Relaxed surfaces of FeB (Cmcm)

Miller indices refer to the conventional cell with roughly a = 3.0 Å, b = 7.7 Å, c = 3.0 Å. A slab's termination, or an adsorbate's site, needn't be the most stable one. Unless it was free, the lattice is the bulk crystal's, which may come from another functional.

A (010) slab with H added as an adsorbate (B30Fe30H, net moment 58.7 μB), relaxed in r2SCAN with the first 30 atoms held:
61
Lattice="-5.8095 2.9223 0 -2.9048 -5.8446 0 0 0 23.9457" pbc="T T F"
Fe -5.81 -3.653 5.948
Fe -2.905 -3.653 5.948
Fe -5.81 -0.731 5.948
Fe -2.905 -0.731 5.948
Fe -5.81 2.192 5.948
B -7.262 -2.192 6.299
B -4.357 -2.192 6.299
B -1.452 -2.192 6.299
B -4.357 0.731 6.299
B -1.452 0.731 6.299
B -4.357 -3.653 7.386
B -7.262 -0.731 7.386
B -4.357 -0.731 7.386
B -1.452 -0.731 7.386
B -4.357 2.192 7.386
Fe -2.905 -5.114 8.051
Fe -5.81 -2.192 8.051
Fe -2.905 -2.192 8.051
Fe -5.81 0.731 8.051
Fe -2.905 0.731 8.051
Fe -4.357 -3.653 9.603
Fe -7.262 -0.731 9.603
Fe -4.357 -0.731 9.603
Fe -1.452 -0.731 9.603
Fe -4.357 2.192 9.603
B -2.905 -5.114 10.225
B -5.81 -2.192 10.225
B -2.905 -2.192 10.225
B -5.81 0.731 10.225
B -2.905 0.731 10.225
B -5.81 -3.653 11.219
B -2.905 -3.653 11.221
B -5.809 -0.73 11.221
B -2.905 -0.731 11.219
B -5.81 2.192 11.22
Fe -7.26 -2.19 11.844
Fe -4.357 -2.192 11.844
Fe -1.455 -2.194 11.844
Fe -4.357 0.73 11.842
Fe -1.453 0.731 11.842
Fe -5.803 -3.651 13.387
Fe -2.904 -3.661 13.402
Fe -5.81 -0.723 13.402
Fe -2.911 -0.732 13.387
Fe -5.81 2.192 13.388
B -4.346 -5.111 14.067
B -7.27 -2.188 14.071
B -4.357 -2.192 14.061
B -1.444 -2.196 14.071
B -4.368 0.727 14.067
B -7.237 -3.653 15.077
B -4.349 -3.66 15.136
B -7.262 -0.731 15.13
B -4.365 -0.724 15.136
B -1.477 -0.73 15.077
Fe -5.803 -2.195 15.515
Fe -2.911 -2.188 15.515
Fe -2.905 0.731 15.509
Fe -2.902 -5.147 15.575
Fe -5.812 0.763 15.575
H -5.81 2.192 16.512

A (010) slab with H added as an adsorbate (B30Fe30H, net moment 56.4 μB), relaxed in r2SCAN with the first 30 atoms held:
61
Lattice="-5.8095 2.9223 0 -2.9048 -5.8446 0 0 0 23.9457" pbc="T T F"
Fe -5.81 -3.653 5.948
Fe -2.905 -3.653 5.948
Fe -5.81 -0.731 5.948
Fe -2.905 -0.731 5.948
Fe -5.81 2.192 5.948
B -7.262 -2.192 6.299
B -4.357 -2.192 6.299
B -1.452 -2.192 6.299
B -4.357 0.731 6.299
B -1.452 0.731 6.299
B -4.357 -3.653 7.386
B -7.262 -0.731 7.386
B -4.357 -0.731 7.386
B -1.452 -0.731 7.386
B -4.357 2.192 7.386
Fe -2.905 -5.114 8.051
Fe -5.81 -2.192 8.051
Fe -2.905 -2.192 8.051
Fe -5.81 0.731 8.051
Fe -2.905 0.731 8.051
Fe -4.357 -3.653 9.603
Fe -7.262 -0.731 9.603
Fe -4.357 -0.731 9.603
Fe -1.452 -0.731 9.603
Fe -4.357 2.192 9.603
B -2.905 -5.114 10.225
B -5.81 -2.192 10.225
B -2.905 -2.192 10.225
B -5.81 0.731 10.225
B -2.905 0.731 10.225
B -5.81 -3.653 11.221
B -2.904 -3.651 11.223
B -5.81 -0.731 11.221
B -2.905 -0.73 11.221
B -5.81 2.19 11.222
Fe -7.26 -2.191 11.841
Fe -4.357 -2.192 11.844
Fe -1.453 -2.192 11.846
Fe -4.358 0.732 11.845
Fe -1.455 0.73 11.841
Fe -5.81 -3.653 13.4
Fe -2.904 -3.658 13.398
Fe -5.813 -0.73 13.399
Fe -2.903 -0.731 13.398
Fe -5.811 2.197 13.397
B -4.357 -5.11 14.061
B -7.264 -2.195 14.062
B -4.352 -2.182 14.062
B -1.452 -2.192 14.062
B -4.365 0.722 14.063
B -4.351 -3.648 15.1
B -7.267 -0.732 15.101
B -4.359 -0.729 15.13
B -1.448 -0.729 15.099
B -4.365 2.187 15.101
Fe -5.814 -2.193 15.549
Fe -2.902 0.733 15.547
Fe -2.906 -5.116 15.562
Fe -2.901 -2.194 15.551
Fe -5.816 0.736 15.555
H -2.905 -5.174 17.088
